Relaxed point defects in Ni3PtSi4 (P21/m)

Each is one defect in a periodic cell, named by the atoms that it adds and removes. Nearby atoms may have rearranged, and its site needn't be the most stable one. Unless it was free, the lattice is the bulk crystal's, which may come from another functional.

As in place of one Ni atom (AsNi35Pt12Si48), relaxed in r2SCAN:
96
Lattice="10.4348 0 0.0072 -0.0639 0 11.4009 -5.2174 -10.2676 -0.0036" pbc="T T T"
Si 1.017 -9.41 0.481
Si 1.054 -5.99 0.493
Si 6.277 -5.983 0.489
Si 1.06 -2.571 0.485
Si 6.271 -2.563 0.496
Si -3.994 -9.411 0.579
Ni 2.567 -7.717 1.142
Ni 2.57 -4.307 1.149
Ni 7.785 -0.836 1.145
Ni -2.64 -7.583 1.244
Ni 7.787 -4.246 1.152
Ni 2.577 -0.971 1.248
Pt -0.033 -7.708 1.824
Pt 5.187 -7.698 1.818
Pt -0.032 -4.273 1.804
Pt 5.185 -4.281 1.807
Pt -0.03 -0.855 1.815
Pt 5.184 -0.845 1.828
Si -1.811 -9.411 2.476
Si 3.464 -9.41 2.511
Si 3.451 -6.002 2.509
Si 8.668 -2.551 2.513
Si -1.77 -5.928 2.554
Si 3.447 -2.626 2.558
Si -3.528 -7.661 3.499
Si 1.681 -7.703 3.479
Si 1.67 -4.29 3.485
Si 6.887 -4.263 3.489
Si 1.689 -0.892 3.503
Si 6.898 -0.851 3.482
Ni -0.018 -9.41 3.988
Ni 5.227 -9.411 4.008
Ni 0.007 -5.966 4.007
Ni 5.213 -5.988 4.002
Ni -0.004 -2.565 3.998
Ni 5.224 -2.588 4.01
Ni -2.6 -9.411 4.668
Ni 2.622 -9.411 4.675
Ni 2.622 -5.998 4.679
Ni -2.592 -5.946 4.706
Ni 2.625 -2.607 4.71
Ni 7.839 -2.556 4.682
Si -0.943 -7.681 5.207
Si 4.255 -7.7 5.235
Si 4.274 -0.873 5.211
Si 9.472 -0.854 5.239
Si -0.955 -4.261 5.256
Si 4.262 -4.292 5.259
Si 6.092 -5.968 6.148
Si 0.875 -2.585 6.145
Si -4.33 -9.41 6.161
Si 0.896 -9.41 6.156
Si 0.9 -5.968 6.155
Si 6.118 -2.586 6.159
Ni -2.68 -7.654 6.657
Ni 2.528 -7.698 6.729
Ni 2.536 -4.296 6.744
Ni 7.753 -4.258 6.748
Ni 2.537 -0.899 6.661
Ni 7.745 -0.855 6.732
Ni -0.048 -7.661 7.398
Ni 5.136 -7.694 7.389
Ni -0.056 -4.266 7.419
Ni 5.161 -4.288 7.422
Ni -0.081 -0.86 7.385
Ni 5.17 -0.892 7.401
Si -1.554 -9.41 7.568
Si 3.452 -9.41 7.931
Si -1.716 -5.963 7.917
Si 3.468 -6.002 7.949
Si 3.501 -2.59 7.921
Si 8.685 -2.552 7.953
Si -3.519 -7.517 8.763
Si 1.698 -1.037 8.767
Si 1.692 -7.71 8.906
Si 1.717 -4.291 8.914
Si 6.934 -4.263 8.918
Si 6.91 -0.844 8.91
Pt -0.07 -9.411 9.63
Pt 5.095 -9.411 9.638
Pt -0.019 -5.952 9.605
Pt 5.181 -6.005 9.624
Pt 5.199 -2.602 9.608
Pt -0.037 -2.549 9.62
As -2.711 -9.41 9.909
Ni 2.54 -9.41 10.286
Ni 2.587 -6.027 10.288
Ni -2.625 -5.946 10.276
Ni 2.592 -2.607 10.28
Ni 7.804 -2.526 10.291
Si -1.117 -4.255 10.943
Si 4.1 -4.298 10.947
Si 4.12 -7.717 10.964
Si -1.079 -7.595 10.999
Si 4.138 -0.958 11.003
Si 9.337 -0.836 10.968

As in place of one Pt atom (AsNi36Pt11Si48), relaxed in r2SCAN:
96
Lattice="10.4348 0 0.0072 -0.0639 0 11.4009 -5.2174 -10.2676 -0.0036" pbc="T T T"
Si 1.038 -9.412 0.458
Si 1.035 -6.001 0.463
Si 6.25 -5.974 0.47
Si 1.033 -2.583 0.466
Si 6.252 -2.556 0.466
Si -3.976 -9.412 0.72
Ni 2.567 -4.285 1.118
Ni 7.784 -4.271 1.122
Ni 2.554 -7.698 1.166
Ni -2.643 -7.61 1.152
Ni 2.575 -0.946 1.155
Ni 7.771 -0.858 1.169
Pt -0.041 -7.711 1.791
Pt 5.179 -7.683 1.836
Pt -0.038 -4.292 1.788
Pt 5.179 -4.264 1.791
Pt -0.038 -0.873 1.833
Pt 5.176 -0.846 1.795
Si -1.791 -9.412 2.49
Si 3.448 -9.412 2.511
Si -1.763 -5.962 2.518
Si 3.435 -5.974 2.505
Si 3.454 -2.594 2.522
Si 8.653 -2.582 2.509
Si -3.541 -7.681 3.497
Si 1.661 -7.71 3.48
Si 1.67 -4.284 3.462
Si 6.888 -4.272 3.466
Si 1.676 -0.876 3.501
Si 6.878 -0.846 3.484
Ni -0.017 -9.412 4
Ni 5.212 -9.412 4.013
Ni 0 -6.002 3.998
Ni 5.209 -5.955 3.97
Ni -0.008 -2.602 3.966
Ni 5.218 -2.554 4.002
Ni -2.621 -9.412 4.674
Ni 2.627 -9.412 4.68
Ni -2.582 -5.972 4.672
Ni 2.607 -5.992 4.667
Ni 2.635 -2.584 4.676
Ni 7.825 -2.564 4.671
Si 4.262 -7.666 5.203
Si -0.959 -4.285 5.232
Si 4.258 -4.271 5.236
Si 9.479 -0.891 5.207
Si -0.956 -7.708 5.251
Si 4.262 -0.848 5.254
Si 6.108 -5.932 6.113
Si 0.89 -2.624 6.109
Si -4.373 -9.412 6.189
Si 0.905 -9.412 6.162
Si 0.9 -6.009 6.16
Si 6.117 -2.547 6.163
Ni -2.707 -7.707 6.699
Ni 2.562 -7.71 6.729
Ni 2.539 -4.285 6.724
Ni 7.757 -4.271 6.728
Ni 2.51 -0.85 6.703
Ni 7.78 -0.846 6.733
Ni 5.154 -7.601 7.326
Ni -0.063 -0.955 7.323
Ni -0.048 -7.715 7.408
Ni -0.059 -4.308 7.398
Ni 5.159 -4.248 7.402
Ni 5.17 -0.841 7.412
Si -1.784 -9.412 7.936
Si 3.632 -9.412 7.898
Si -1.732 -5.994 7.913
Si 3.493 -5.987 7.919
Si 3.486 -2.563 7.916
Si 8.711 -2.569 7.923
Si -3.503 -7.602 8.84
Si 1.714 -0.954 8.844
Si 1.74 -7.726 8.899
Si 1.703 -4.29 8.885
Si 6.921 -4.267 8.889
Si 6.958 -0.83 8.903
Pt -0.055 -9.412 9.601
Pt -0.024 -6.023 9.596
Pt 5.195 -5.975 9.594
Pt -0.023 -2.581 9.591
Pt 5.194 -2.533 9.6
As 5.151 -9.412 9.914
Ni -2.741 -9.412 10.186
Ni 2.581 -9.412 10.249
Ni 2.579 -5.972 10.264
Ni -2.629 -5.946 10.274
Ni 2.588 -2.61 10.277
Ni 7.797 -2.584 10.268
Si -1.147 -7.712 10.917
Si -1.094 -4.292 10.92
Si 4.124 -4.264 10.924
Si 4.07 -0.844 10.92
Si 4.085 -7.605 10.995
Si 9.302 -0.951 10.998

As in place of one Si atom (AsNi36Pt12Si47), relaxed in r2SCAN:
96
Lattice="10.4348 0 0.0072 -0.0639 0 11.4009 -5.2174 -10.2676 -0.0036" pbc="T T T"
Si -4.173 -9.412 0.47
Si 1.045 -9.412 0.481
Si 1.047 -5.987 0.473
Si 6.263 -5.989 0.477
Si 1.046 -2.567 0.473
Si 6.264 -2.569 0.477
Ni -2.647 -7.697 1.122
Ni 2.569 -7.699 1.134
Ni 2.569 -4.28 1.131
Ni 7.787 -4.277 1.135
Ni 2.571 -0.86 1.126
Ni 7.787 -0.857 1.137
Pt -0.031 -7.697 1.799
Pt 5.179 -7.699 1.799
Pt -0.035 -4.276 1.795
Pt 5.183 -4.28 1.799
Pt -0.038 -0.857 1.796
Pt 5.186 -0.86 1.802
Si -1.761 -9.412 2.48
Si 3.437 -9.412 2.499
Si -1.768 -5.986 2.499
Si 3.443 -5.987 2.504
Si 3.449 -2.571 2.503
Si 8.66 -2.569 2.508
Si -3.529 -7.692 3.436
Si 1.688 -0.864 3.44
Si 1.67 -7.696 3.477
Si 1.67 -4.268 3.469
Si 6.887 -4.288 3.473
Si 6.887 -0.86 3.481
Ni 0 -9.412 3.994
Ni 5.187 -9.412 3.984
Ni -0.003 -5.984 3.994
Ni 5.212 -5.993 3.997
Ni -0.005 -2.564 3.994
Ni 5.215 -2.572 3.998
Ni -2.576 -9.412 4.632
Ni 2.617 -9.412 4.677
Ni -2.599 -5.993 4.672
Ni 2.61 -5.975 4.673
Ni 2.618 -2.563 4.676
Ni 7.827 -2.581 4.677
Si -0.943 -7.694 5.24
Si 4.218 -7.672 5.221
Si -0.954 -4.279 5.243
Si 4.263 -4.277 5.247
Si 4.274 -0.862 5.243
Si 9.435 -0.884 5.225
As -4.307 -9.412 6.151
Si 0.888 -9.412 6.158
Si 0.891 -5.988 6.16
Si 6.107 -5.978 6.161
Si 0.889 -2.578 6.158
Si 6.108 -2.568 6.163
Ni -2.658 -7.671 6.74
Ni 2.534 -7.706 6.735
Ni 2.537 -4.28 6.731
Ni 7.755 -4.277 6.734
Ni 2.559 -0.885 6.743
Ni 7.752 -0.851 6.739
Ni -0.053 -7.701 7.407
Ni 5.14 -7.675 7.418
Ni -0.059 -4.284 7.408
Ni 5.158 -4.273 7.411
Ni -0.078 -0.881 7.414
Ni 5.164 -0.856 7.411
Si -1.722 -9.412 7.94
Si -1.733 -5.98 7.938
Si 3.486 -5.99 7.928
Si 3.484 -2.577 7.942
Si 8.704 -2.567 7.932
Si 3.455 -9.412 7.965
Si -3.509 -7.698 8.908
Si 1.706 -7.698 8.908
Si 1.708 -4.277 8.901
Si 6.925 -4.279 8.905
Si 1.708 -0.858 8.912
Si 6.924 -0.859 8.912
Pt -0.026 -9.412 9.61
Pt 5.185 -9.412 9.61
Pt -0.027 -5.988 9.606
Pt 5.187 -5.984 9.61
Pt -0.031 -2.572 9.606
Pt 5.191 -2.568 9.61
Ni -2.633 -9.412 10.277
Ni 2.583 -9.412 10.282
Ni -2.632 -5.99 10.272
Ni 2.585 -5.988 10.272
Ni 2.585 -2.566 10.276
Ni 7.802 -2.569 10.276
Si -1.105 -7.699 10.929
Si 4.108 -7.698 10.933
Si -1.111 -4.279 10.929
Si 4.107 -4.277 10.933
Si 4.112 -0.857 10.933
Si 9.325 -0.859 10.936
